Relaxed surfaces of MgSiCuLiSe4 (I-4)

Miller indices refer to the conventional cell with roughly a = 5.7 Å, c = 10.9 Å. A slab's termination, or an adsorbate's site, needn't be the most stable one. Unless it was free, the lattice is the bulk crystal's, which may come from another functional.

A (101) slab (6 Cu, 6 Li, 6 Mg, 24 Se and 6 Si atoms), relaxed in r2SCAN+rVV10 with the first 22 atoms held:
48
Lattice="6.8325 0 0 -2.1156 10.3279 0 0 0 29.471" pbc="T T F"
Se 0.049 1.714 11.491
Se 2.408 6.878 11.491
Mg 4.474 1.077 12.21
Mg 0 6.241 12.21
Se 3.329 3.27 12.983
Se -1.145 8.434 12.983
Cu 1.058 2.637 13.473
Cu 3.416 7.801 13.473
Se -0.167 4.581 14.194
Se 2.191 9.745 14.194
Si 4.474 4.198 14.736
Si 0 9.362 14.736
Se 1.02 0.985 15.223
Se 3.379 6.148 15.223
Li 5.532 0.594 15.998
Li 1.058 5.758 15.998
Se 4.523 2.791 16.542
Se 0.049 7.955 16.542
Mg 2.116 2.154 17.261
Mg 4.474 7.318 17.261
Se 0.97 4.347 18.034
Se 3.329 9.511 18.034
Se 1.422 7.383 7.748
Se 5.656 2.535 7.851
Cu 3.585 1.98 8.948
Se 2.082 3.721 8.918
Cu -0.453 6.85 8.952
Se 4.648 8.53 9.036
Mg 5.892 0.491 9.171
Si 2.432 8.078 9.545
Si 0.025 3.284 9.65
Se 1.39 10.23 10.136
Se 5.643 5.114 10.295
Li 3.27 4.64 10.859
Li -0.917 9.747 10.938
Cu 5.572 3.621 18.543
Cu 0.962 8.907 18.532
Se 1.985 0.575 19.276
Se 4.188 5.77 19.357
Si 6.617 0.292 19.873
Si 1.943 5.17 19.927
Se 0.757 7.159 20.235
Mg 3.052 8.019 20.183
Se 5.536 2.156 20.403
Li 3.104 2.029 21.02
Li -1.344 6.779 21.426
Se 4.52 9.259 21.709
Se 1.992 4.098 21.808

A (001) slab (3 Cu, 3 Li, 3 Mg, 12 Se and 3 Si atoms), relaxed in r2SCAN+rVV10 with the first 10 atoms held:
24
Lattice="5.677 0 0 0 5.677 0 0 0 30.9068" pbc="T T F"
Li 2.839 0 12.689
Cu 0 2.839 12.689
Se 4.418 1.319 14.069
Se 1.259 4.358 14.069
Si 0 0 15.453
Mg 2.839 2.839 15.453
Se 1.319 1.259 16.838
Se 4.358 4.418 16.838
Cu 2.839 0 18.218
Li 0 2.839 18.218
Li 0 2.839 7.699
Se 3.972 1.411 8.519
Se 1.705 4.266 8.519
Mg 0 0 9.945
Si 2.839 2.839 9.9
Se 1.519 1.594 11.309
Se 4.158 4.083 11.309
Se 4.117 1.534 19.591
Se 1.56 4.143 19.591
Mg 0 0 21.017
Si 2.839 2.839 20.986
Se 1.719 1.42 22.425
Se 3.958 4.257 22.425
Cu 0 2.839 22.549

A (112) slab (4 Cu, 4 Li, 4 Mg, 16 Se and 4 Si atoms), relaxed in r2SCAN+rVV10 with the first 12 atoms held:
32
Lattice="6.8325 0 0 0 8.0285 0 0 0 27.2018" pbc="T T F"
Mg 2.116 0 11.256
Cu 5.532 2.007 11.256
Si 2.116 4.014 11.256
Li 5.532 6.021 11.256
Se 2.165 4.057 13.545
Se 5.495 1.823 13.657
Se 5.444 6.205 13.726
Se 1.949 7.986 13.843
Si 6.59 0 14.505
Li 3.173 2.007 14.505
Mg 6.59 4.014 14.505
Cu 3.173 6.021 14.505
Se 3.683 1.901 6.985
Se 3.455 6.318 7.045
Se 6.723 7.905 7.132
Li 1.376 1.658 7.935
Si 4.638 0.054 7.976
Mg 4.038 4.113 8.139
Cu 1.427 6.548 8.222
Se 4.532 0.048 10.289
Se 0.975 2.209 10.401
Se 1.005 5.828 10.403
Se 4.315 3.984 10.647
Se 6.66 7.934 16.771
Se 2.858 5.623 16.859
Se 3.009 2.022 16.969
Mg 4.14 7.782 16.966
Cu 0.648 2.101 17.061
Se 6.323 4.1 17.159
Si 4.108 3.915 17.853
Li 1.469 4.634 18.897
Se 3.73 4.059 19.982

A (211) slab (5 Cu, 5 Li, 5 Mg, 20 Se and 5 Si atoms), relaxed in r2SCAN+rVV10 with the first 14 atoms held:
40
Lattice="6.8325 0 0 -0.2429 10.5395 0 0 0 26.2863" pbc="T T F"
Se 5.569 3.093 11.025
Si 6.59 9.011 11.49
Se 4.398 9.639 11.703
Cu 5.532 5.243 12.109
Se 3.261 5.893 12.576
Mg 4.474 1.475 12.728
Se 2.067 2.346 13.133
Li 3.173 8.246 13.346
Se 0.852 9.1 13.499
Si 2.116 4.478 13.965
Se -0.076 5.107 14.177
Cu 1.058 0.71 14.583
Se 5.619 1.36 15.05
Mg 6.59 7.482 15.202
Se 5.419 4.238 7.329
Se 4.008 1.04 7.897
Cu 0.648 3.908 8.119
Se 3.384 7.786 8.288
Li 5.411 6.437 8.453
Cu 2.343 9.825 8.774
Si 4.436 3.004 8.963
Mg 4.919 9.703 9.104
Se 2.385 3.912 9.519
Se 0.467 10.465 9.895
Mg 2.345 6.426 10.171
Se 6.635 6.884 10.642
Li 1.053 2.269 10.825
Se 4.21 8.355 15.609
Li 5.462 3.666 15.85
Se 3.16 4.526 15.995
Si 4.31 10.488 16.578
Se 2.256 0.397 16.688
Mg 1.584 2.803 17.008
Cu 3.647 6.614 17.195
Se 0.966 7.209 17.508
Se 6.355 3.681 18.238
Li 0.488 9.577 18.237
Si 6.126 5.898 18.275
Se 5.417 0.153 18.559
Se 4.449 6.633 19.411

A (103) slab (4 Cu, 4 Li, 4 Mg, 16 Se and 4 Si atoms), relaxed in r2SCAN+rVV10 with the first 12 atoms held:
32
Lattice="5.677 0 0 -2.8385 10.153 0 0 0 26.3886" pbc="T T F"
Se 1.58 5.501 11.17
Cu 2.839 7.527 11.5
Se 1.319 9.335 11.972
Mg 0 1.26 12.273
Se 4.097 3.288 12.607
Li 0 5.146 13.046
Se -1.319 7.223 13.343
Si 0 9.032 13.818
Se 1.58 0.74 14.261
Cu 2.839 2.766 14.591
Se 1.319 4.573 15.063
Mg 2.839 6.652 15.364
Se 1.593 6.559 7.218
Se 4.511 0.1 7.834
Si 2.489 8.254 8.229
Se 4.027 3.896 8.769
Cu -0.335 1.951 8.99
Mg 0 5.843 9.128
Se -1.435 8.03 9.592
Li 0.126 9.994 9.82
Se 1.572 1.798 10.308
Si 2.862 3.661 10.707
Se 1.321 8.702 15.653
Li 0.144 0.302 16.353
Se 4.4 2.441 16.415
Si -0.034 4.308 16.919
Cu -0.374 8.589 17.233
Se -1.212 6.251 17.347
Mg 2.414 1.856 17.969
Se -1.632 9.947 18.532
Se 1.096 3.903 18.845
Li 2.621 5.819 18.897

A (231) slab (7 Cu, 7 Li, 7 Mg, 28 Se and 7 Si atoms), relaxed in r2SCAN+rVV10 with the first 21 atoms held:
56
Lattice="6.8325 0 0 -1.8727 16.7306 0 0 0 24.8502" pbc="T T F"
Se 0.076 7.903 10.475
Si 4.717 7.27 10.676
Se 1.506 14.838 10.683
Li -0.815 14.059 11.065
Se 4.766 5.059 11.266
Mg 2.358 4.117 11.455
Cu 3.659 10.905 11.845
Se -0.902 11.705 11.836
Se 2.191 1.596 12.034
Si 0 0.963 12.234
Se 3.622 8.531 12.242
Li 1.301 7.752 12.624
Se 5.009 15.482 12.825
Mg 2.601 14.54 13.014
Cu 5.775 4.598 13.404
Se 1.213 5.398 13.395
Se 2.434 12.019 13.593
Se 5.737 2.224 13.801
Si 0.243 11.387 13.793
Li 3.416 1.445 14.183
Se 0.292 9.175 14.384
Se 4.547 3.688 7.123
Se 1.352 13.872 7.165
Se -0.621 10.442 7.401
Cu -0.593 12.657 7.791
Se 2.503 0.718 7.885
Li 3.869 9.977 8.003
Si 2.805 2.931 8.068
Se 3.729 7.486 8.682
Se 4.724 14.201 8.802
Mg -1.602 16.652 8.786
Si 2.481 13.547 9.028
Se 1.284 4.268 9.087
Li 5.673 3.746 9.345
Cu 1.669 6.606 9.333
Mg 0.209 10.418 9.74
Se 2.642 11.368 9.733
Cu 3.318 0.463 10.157
Se 5.651 1.324 10.304
Mg 4.577 8.442 14.636
Se 4.535 5.816 15.092
Se 1.588 15.749 15.059
Cu -1.107 14.96 15.159
Si 2.346 5.116 15.377
Se -0.443 12.596 15.591
Mg 0.464 1.66 15.679
Se 2.566 2.946 16.09
Cu 1.72 8.536 16.112
Mg 2.139 11.592 16.135
Si 3.481 14.963 16.141
Se 3.679 9.611 16.754
Se 1.459 6.352 17.045
Li 5.876 5.982 17.099
Se -1.779 16.332 17.085
Li 4.846 11.7 17.293
Se 3.015 13.422 17.707

A (102) slab (6 Cu, 6 Li, 6 Mg, 24 Se and 6 Si atoms), relaxed in r2SCAN+rVV10 with the first 16 atoms held:
48
Lattice="5.677 0 0 0 15.849 0 0 0 24.4458" pbc="T T F"
Se 1.519 3.814 11.121
Li 2.839 1.719 11.234
Si 2.839 5.682 11.234
Cu 2.839 9.644 11.234
Mg 2.839 13.606 11.234
Se 1.259 15.66 11.166
Se 1.58 7.593 11.305
Se 1.319 11.509 11.345
Se 4.097 5.702 13.147
Se 4.358 9.705 13.101
Mg 0 3.648 13.215
Li 0 7.61 13.215
Si 0 11.573 13.215
Cu 0 15.535 13.215
Se 4.158 1.551 13.325
Se 4.418 13.484 13.286
Se 1.126 3.932 6.859
Se 1.665 11.641 7.106
Se 1.545 7.938 7.151
Se 1.167 15.583 7.324
Li 2.715 5.629 7.396
Mg 2.353 2 7.735
Si 2.521 9.777 7.865
Cu 2.461 13.703 7.884
Cu 0.301 3.725 9.039
Li 0.128 11.76 9.128
Mg 0.036 7.542 9.24
Se 4.379 13.742 9.194
Si 5.643 15.665 9.247
Se 4.444 1.758 9.312
Se 4.252 9.761 9.259
Se 4.203 5.513 9.406
Se 1.586 15.552 15.043
Se 1.219 11.572 15.125
Si 2.86 1.604 15.226
Se 1.662 3.579 15.247
Mg 2.72 9.531 15.15
Se 1.279 7.291 15.32
Cu 3.173 5.598 15.375
Li 2.958 13.398 15.423
Si 5.027 7.316 16.488
Cu 5.079 11.352 16.658
Mg 5.296 15.187 16.689
Li 5.584 3.425 16.985
Se 3.994 1.519 17.17
Se 4.197 9.258 17.241
Se 4.264 5.516 17.483
Se 4.125 13.226 17.562

A (121) slab (10 Cu, 10 Li, 10 Mg, 40 Se and 10 Si atoms), relaxed in r2SCAN+rVV10 with the first 28 atoms held:
80
Lattice="10.5423 0 0 -0.3149 13.6614 0 0 0 26.6923" pbc="T T F"
Se 3.859 4.515 11.164
Se 3.701 11.346 11.164
Mg 3.057 0.07 11.49
Mg 2.9 6.901 11.49
Se 7.41 5.741 11.616
Se 7.252 12.572 11.616
Li 6.8 1.215 12.109
Li 6.642 8.045 12.109
Se 0.646 0.182 12.436
Se 0.489 7.013 12.436
Si 0 2.359 12.728
Si -0.157 9.19 12.728
Se 4.585 1.251 13.22
Se 4.427 8.082 13.22
Cu 3.743 3.503 13.346
Cu 3.585 10.334 13.346
Se 8.444 2.262 13.639
Se 8.287 9.092 13.639
Mg 7.485 4.648 13.965
Mg 7.328 11.478 13.965
Se 1.453 3.488 14.09
Se 1.295 10.319 14.09
Li 0.686 5.792 14.583
Li 0.528 12.623 14.583
Se 5.074 4.759 14.91
Se 4.917 11.59 14.91
Si 4.586 0.106 15.202
Si 4.428 6.936 15.202
Se 1.914 11.483 7.224
Se 0.964 4.634 7.475
Li 8.536 5.012 7.856
Se 5.953 5.482 8.157
Se 5.893 12.484 8.17
Si 1.163 13.166 8.273
Se 9.479 13.328 8.43
Se 9.336 7.28 8.494
Si 0.851 6.382 8.777
Cu 4.998 7.48 8.91
Cu 5.117 0.708 8.977
Se 2.819 1.129 9.106
Se 2.63 7.819 9.079
Li 2.2 3.569 9.424
Li 2.209 10.29 9.429
Mg 8.697 9.518 9.466
Se 6.574 2.369 9.85
Se 6.267 9.261 9.887
Mg 8.998 1.547 9.985
Si 5.74 11.533 10.143
Si 5.96 4.605 10.216
Cu 9.753 5.948 10.607
Se -0.04 3.477 10.717
Se 0.027 10.433 10.791
Cu 9.522 12.657 10.805
Se 9.044 5.724 15.631
Se 8.832 12.606 15.655
Cu 8.166 1.126 15.846
Cu 8.361 8.076 15.775
Se 2.456 0.079 16.033
Se 2.353 6.953 16.188
Mg 1.531 2.504 16.459
Se 6.011 7.942 16.498
Se 5.905 1.128 16.723
Mg 1.573 9.449 16.664
Li 5.232 10.039 17.137
Se 9.61 2.327 17.363
Li 4.998 3.688 17.378
Se 9.59 9.325 17.467
Si 9.031 4.498 17.684
Si 8.826 11.55 17.726
Cu 1.897 5.27 17.809
Cu 1.709 12.319 17.868
Mg 4.812 12.557 17.899
Mg 8.101 7.099 18.176
Se 3.166 10.591 18.357
Se 2.754 3.233 18.489
Se 7.021 4.772 18.639
Se 6.827 11.245 18.722
Se 10.374 5.805 18.936
Se -0.27 12.623 19.075
Li 0.698 1.616 19.204
